Relaxed surfaces of Ru2PdNb4Te12 (C2/m)

Miller indices refer to the conventional cell with roughly a = 13.9 Å, b = 3.7 Å, c = 20.7 Å, beta = 107.8°. A slab's termination, or an adsorbate's site, needn't be the most stable one. Unless it was free, the lattice is the bulk crystal's, which may come from another functional.

A (20-1) slab (8 Nb, 2 Pd, 4 Ru and 24 Te atoms), relaxed in r2SCAN+rVV10:
38
Lattice="3.6548 0 0 1.8274 19.2116 0 0 0 27.7739" pbc="T T F"
Te 1.827 11.596 7.5
Te 3.655 14.742 7.466
Te 1.827 17.82 8.129
Te 3.655 2.175 8.964
Te 3.655 8.65 9.003
Ru 1.827 13.704 9.095
Te 1.827 5.302 9.627
Nb 3.655 11.509 9.561
Nb 3.655 16.34 9.688
Pd 1.827 19.191 10.354
Nb 1.827 2.827 11.016
Nb 1.827 7.692 11.002
Te 3.655 13.838 11.021
Ru 3.655 5.482 11.55
Te 1.827 10.528 11.525
Te 1.827 16.981 11.731
Te 3.655 1.355 12.58
Te 3.655 7.637 13.059
Te 1.827 4.482 13.201
Te 1.827 14.365 14.573
Te 3.655 11.21 14.715
Te 3.655 17.492 15.194
Te 1.827 1.866 16.043
Te 1.827 8.319 16.249
Ru 3.655 13.365 16.224
Te 3.655 5.009 16.753
Nb 1.827 11.155 16.772
Nb 1.827 16.02 16.758
Pd 3.655 18.867 17.42
Nb 3.655 2.507 18.086
Te 1.827 13.545 18.147
Nb 3.655 7.338 18.213
Ru 1.827 5.143 18.679
Te 3.655 10.197 18.771
Te 3.655 16.672 18.81
Te 1.827 1.027 19.644
Te 3.655 4.105 20.307
Te 1.827 7.251 20.274

A (40-1) slab (12 Nb, 3 Pd, 6 Ru and 36 Te atoms), relaxed in r2SCAN+rVV10:
57
Lattice="3.6548 0 0 1.8274 39.437 0 0 0 30.0459" pbc="T T F"
Te 3.655 10.191 7.485
Te 1.827 13.388 7.948
Te 3.655 16.308 9.152
Ru 3.655 12.093 9.366
Nb 1.827 9.858 9.521
Nb 1.827 14.563 10.405
Te 3.655 19.692 10.64
Te 3.655 8.211 10.876
Te 1.827 29.098 11.166
Te 1.827 11.868 11.307
Pd 3.655 17.268 11.586
Te 3.655 32.156 11.59
Te 1.827 22.643 11.914
Te 3.655 26.01 11.981
Te 3.655 14.844 12.532
Te 1.827 35.094 12.636
Nb 1.827 19.941 12.779
Ru 1.827 30.918 13.062
Nb 3.655 28.655 13.184
Ru 3.655 22.431 13.833
Nb 1.827 24.704 13.767
Te 1.827 38.502 13.91
Te 3.655 18.194 14.03
Nb 3.655 33.442 14.011
Te 1.827 8.635 14.273
Te 3.655 11.722 14.796
Te 1.827 27.35 14.976
Te 3.655 30.764 14.988
Pd 1.827 36.145 15.023
Te 1.827 2.088 15.058
Te 3.655 5.503 15.07
Te 1.827 21.131 15.25
Te 3.655 24.218 15.773
Te 1.827 14.659 16.016
Nb 3.655 38.848 16.035
Te 1.827 33.788 16.136
Ru 1.827 10.422 16.213
Nb 3.655 8.148 16.279
Nb 1.827 4.198 16.862
Ru 3.655 1.935 16.984
Nb 3.655 12.912 17.266
Te 1.827 37.196 17.41
Te 1.827 18.009 17.514
Te 1.827 6.843 18.065
Te 3.655 10.21 18.132
Te 1.827 0.697 18.455
Pd 1.827 15.585 18.46
Te 3.655 20.985 18.739
Te 3.655 3.755 18.88
Te 1.827 24.642 19.17
Te 1.827 13.161 19.405
Nb 3.655 18.29 19.64
Nb 3.655 22.995 20.525
Ru 1.827 20.76 20.68
Te 1.827 16.545 20.894
Te 3.655 19.465 22.098
Te 1.827 22.662 22.56

A (40-3) slab (12 Nb, 3 Pd, 6 Ru and 36 Te atoms), relaxed in r2SCAN+rVV10:
57
Lattice="3.6548 0 0 1.8274 38.7199 0 0 0 27.383" pbc="T T F"
Te 3.655 8.705 7.627
Te 3.655 33.789 8.146
Te 1.827 36.946 8.257
Te 3.655 1.902 8.457
Te 1.827 5.096 8.526
Te 1.827 30.695 8.743
Nb 1.827 7.629 9.448
Ru 1.827 33.055 9.934
Nb 3.655 35.758 10.046
Pd 1.827 38.696 10.201
Nb 1.827 2.918 10.357
Ru 3.655 5.592 10.426
Te 3.655 28.071 10.749
Nb 3.655 30.977 10.787
Te 3.655 8.063 11.459
Te 1.827 14.923 11.787
Te 3.655 18.054 11.784
Te 3.655 33.537 11.802
Te 3.655 21.691 11.866
Te 1.827 24.902 11.928
Te 1.827 36.758 11.939
Te 3.655 1.73 12.146
Te 1.827 4.92 12.215
Te 3.655 11.878 12.437
Nb 1.827 27.485 12.899
Te 1.827 30.368 12.894
Ru 3.655 14.25 13.593
Nb 1.827 16.951 13.626
Pd 3.655 19.836 13.691
Nb 1.827 22.721 13.757
Ru 3.655 25.423 13.79
Te 1.827 9.304 14.489
Nb 1.827 12.188 14.484
Te 3.655 27.794 14.946
Te 1.827 34.753 15.168
Te 3.655 37.943 15.237
Te 1.827 2.915 15.444
Te 1.827 14.771 15.455
Te 3.655 17.982 15.517
Te 3.655 6.136 15.581
Te 3.655 21.619 15.599
Te 1.827 24.75 15.596
Te 3.655 31.609 15.924
Nb 3.655 8.695 16.596
Te 3.655 11.602 16.634
Ru 3.655 34.081 16.957
Nb 1.827 36.755 17.026
Pd 1.827 0.976 17.182
Nb 3.655 3.915 17.337
Ru 1.827 6.618 17.449
Nb 1.827 32.044 17.935
Te 1.827 8.977 18.64
Te 1.827 34.577 18.857
Te 3.655 37.771 18.926
Te 1.827 2.727 19.126
Te 3.655 5.884 19.237
Te 3.655 30.967 19.756
